Relaxed surfaces of Ca3N2 (R-3c)

Miller indices refer to the conventional cell with roughly a = 6.2 Å, c = 16.5 Å. A slab's termination, or an adsorbate's site, needn't be the most stable one. Unless it was free, the lattice is the bulk crystal's, which may come from another functional.

A (0001) slab (18 Ca and 12 N atoms), relaxed in r2SCAN:
30
Lattice="6.162 0 0 -3.081 5.3364 0 0 0 30.8472" pbc="T T F"
Ca 4.057 0.063 8.596
Ca 1.107 1.791 8.596
Ca 4.078 3.482 8.596
N 0 0 9.409
N 0 3.558 9.504
N 3.081 1.779 9.921
Ca -0.83 1.8 11.143
Ca 1.937 3.718 11.143
Ca -1.107 5.155 11.143
N 0 0 12.516
N 0 3.558 12.869
Ca 0.904 1.624 14.032
Ca -2.127 3.741 14.032
Ca 1.223 5.308 14.032
N 3.081 1.779 15.043
N 0 0 15.805
Ca 2.177 0.155 16.815
Ca 4.939 1.807 16.815
Ca 2.127 3.374 16.815
N 0 3.558 17.978
N 3.081 1.779 18.331
Ca 1.107 1.96 19.704
Ca -1.937 3.397 19.704
Ca 0.83 5.315 19.704
N 0 0 20.926
N 0 3.558 21.343
N 3.081 1.779 21.438
Ca -0.976 1.715 22.251
Ca 2.084 3.633 22.251
Ca -1.107 5.324 22.251

A (01-12) slab (18 Ca and 12 N atoms), relaxed in r2SCAN:
30
Lattice="6.162 0 0 0 6.5522 0 0 0 26.6634" pbc="T T F"
Ca 4.024 1.345 7.593
Ca 5.219 4.622 7.593
N 6.02 2.402 8.049
N 3.222 5.678 8.049
Ca 1.238 0.547 8.753
Ca 1.843 3.823 8.753
N 3.049 1.981 9.725
N 0.032 5.257 9.725
Ca 5.222 2.968 10.215
Ca 4.021 6.244 10.215
Ca 2.139 1.802 11.969
Ca 0.942 5.078 11.969
N 0 2.783 12.42
N 3.081 6.059 12.42
Ca 4.916 0.947 13.332
Ca 4.327 4.223 13.332
N 3.081 2.387 14.244
N 0 5.663 14.244
Ca 2.139 0.091 14.695
Ca 0.942 3.367 14.695
Ca 4.021 2.201 16.448
Ca 5.222 5.477 16.448
N 0.032 3.188 16.938
N 3.049 6.465 16.938
Ca 1.238 1.346 17.911
Ca 1.843 4.622 17.911
N 3.222 2.767 18.614
N 6.02 6.043 18.614
Ca 4.024 0.548 19.071
Ca 5.219 3.824 19.071

A (10-14) slab (48 Ca and 32 N atoms), relaxed in r2SCAN:
80
Lattice="8.9945 0 0 0 12.324 0 0 0 28.0779" pbc="T T F"
Ca 2.518 1.786 7.663
Ca 7.015 4.376 7.663
Ca 8.041 0.723 8.489
Ca 3.544 5.439 8.489
Ca 8.427 7.27 8.495
Ca 3.93 11.216 8.495
N 1.507 0.147 8.813
N 6.005 6.015 8.813
N 5.816 0.058 9.144
N 1.319 6.104 9.144
N 7.711 2.96 9.228
N 3.213 3.202 9.228
N 7.943 9.13 9.635
N 3.446 9.356 9.635
Ca 5.398 2.245 9.709
Ca 0.9 3.917 9.709
Ca 5.572 8.313 9.661
Ca 1.075 10.173 9.661
Ca 2.279 1.211 10.817
Ca 6.776 4.951 10.817
Ca 2.266 7.502 10.777
Ca 6.763 10.984 10.777
Ca 7.955 2.089 11.68
Ca 3.458 4.073 11.68
Ca 8.076 8.317 11.829
Ca 3.579 10.169 11.829
N 1.155 3.07 12.014
N 5.652 3.092 12.014
N 1.27 9.241 12.221
N 5.767 9.245 12.221
N 2.989 0.034 12.73
N 7.486 6.128 12.73
N 3.055 6.167 12.667
N 7.552 12.319 12.667
Ca 5.199 0.895 12.991
Ca 0.702 5.267 12.991
Ca 5.229 7.1 13.078
Ca 0.732 11.386 13.078
Ca 1.902 1.848 14.003
Ca 6.399 4.314 14.003
Ca 2.044 8.01 14.075
Ca 6.541 10.476 14.075
Ca 7.711 0.938 15
Ca 3.214 5.224 15
Ca 7.741 7.057 15.087
Ca 3.244 11.429 15.087
N 0.957 6.196 15.348
N 5.454 12.29 15.348
N 0.891 0.005 15.411
N 5.388 6.157 15.411
N 2.676 3.079 15.857
N 7.173 3.083 15.857
N 2.791 9.232 16.064
N 7.288 9.254 16.064
Ca 4.864 2.155 16.249
Ca 0.366 4.007 16.249
Ca 4.985 8.251 16.397
Ca 0.488 10.235 16.397
Ca 1.68 1.34 17.301
Ca 6.177 4.822 17.301
Ca 1.667 7.373 17.261
Ca 6.164 11.113 17.261
Ca 7.368 2.151 18.417
N 4.997 2.968 18.443
N 0.5 3.194 18.443
Ca 2.871 4.011 18.417
Ca 7.542 8.407 18.369
Ca 3.045 10.079 18.369
N 5.229 9.122 18.849
N 0.732 9.364 18.849
N 7.124 6.22 18.934
N 2.627 12.266 18.934
N 2.438 6.309 19.264
N 6.936 12.177 19.264
Ca 4.513 1.108 19.583
Ca 0.016 5.054 19.583
Ca 4.899 6.885 19.589
Ca 0.402 11.6 19.589
Ca 1.428 7.948 20.415
Ca 5.925 10.538 20.415

A (11-20) slab (24 Ca and 16 N atoms), relaxed in r2SCAN:
40
Lattice="6.5522 0 0 0.7572 8.9626 0 0 0 26.7387" pbc="T T F"
Ca 3.844 6.722 7.637
Ca 0.99 0.885 7.967
Ca 5.941 3.596 7.967
N 5.434 1.345 8.847
N 1.497 3.136 8.847
N 5.494 5.746 8.791
N 2.194 7.698 8.791
Ca 1.431 5.429 9.571
Ca 6.257 8.015 9.571
Ca 3.465 2.241 9.909
Ca 0.189 2.241 10.685
Ca 4.68 5.382 10.963
Ca 3.008 8.062 10.963
N 2.37 5.799 11.795
N 5.318 7.645 11.795
N 2.054 1.301 11.855
N 4.876 3.18 11.855
Ca 4.356 0.907 12.717
Ca 2.574 3.575 12.717
Ca 0.568 6.722 13.035
Ca 3.844 6.722 13.703
Ca 1.08 0.907 14.022
Ca 5.851 3.575 14.022
N 5.331 1.301 14.883
N 1.6 3.18 14.883
N 5.647 5.799 14.944
N 2.041 7.645 14.944
Ca 1.404 5.382 15.776
Ca 6.284 8.062 15.776
Ca 3.465 2.241 16.054
Ca 0.189 2.241 16.83
Ca 4.707 5.429 17.168
Ca 2.981 8.015 17.168
N 2.158 1.345 17.892
N 4.773 3.136 17.892
N 2.218 5.746 17.947
N 5.47 7.698 17.947
Ca 4.266 0.885 18.772
Ca 2.665 3.596 18.772
Ca 0.568 6.722 19.101
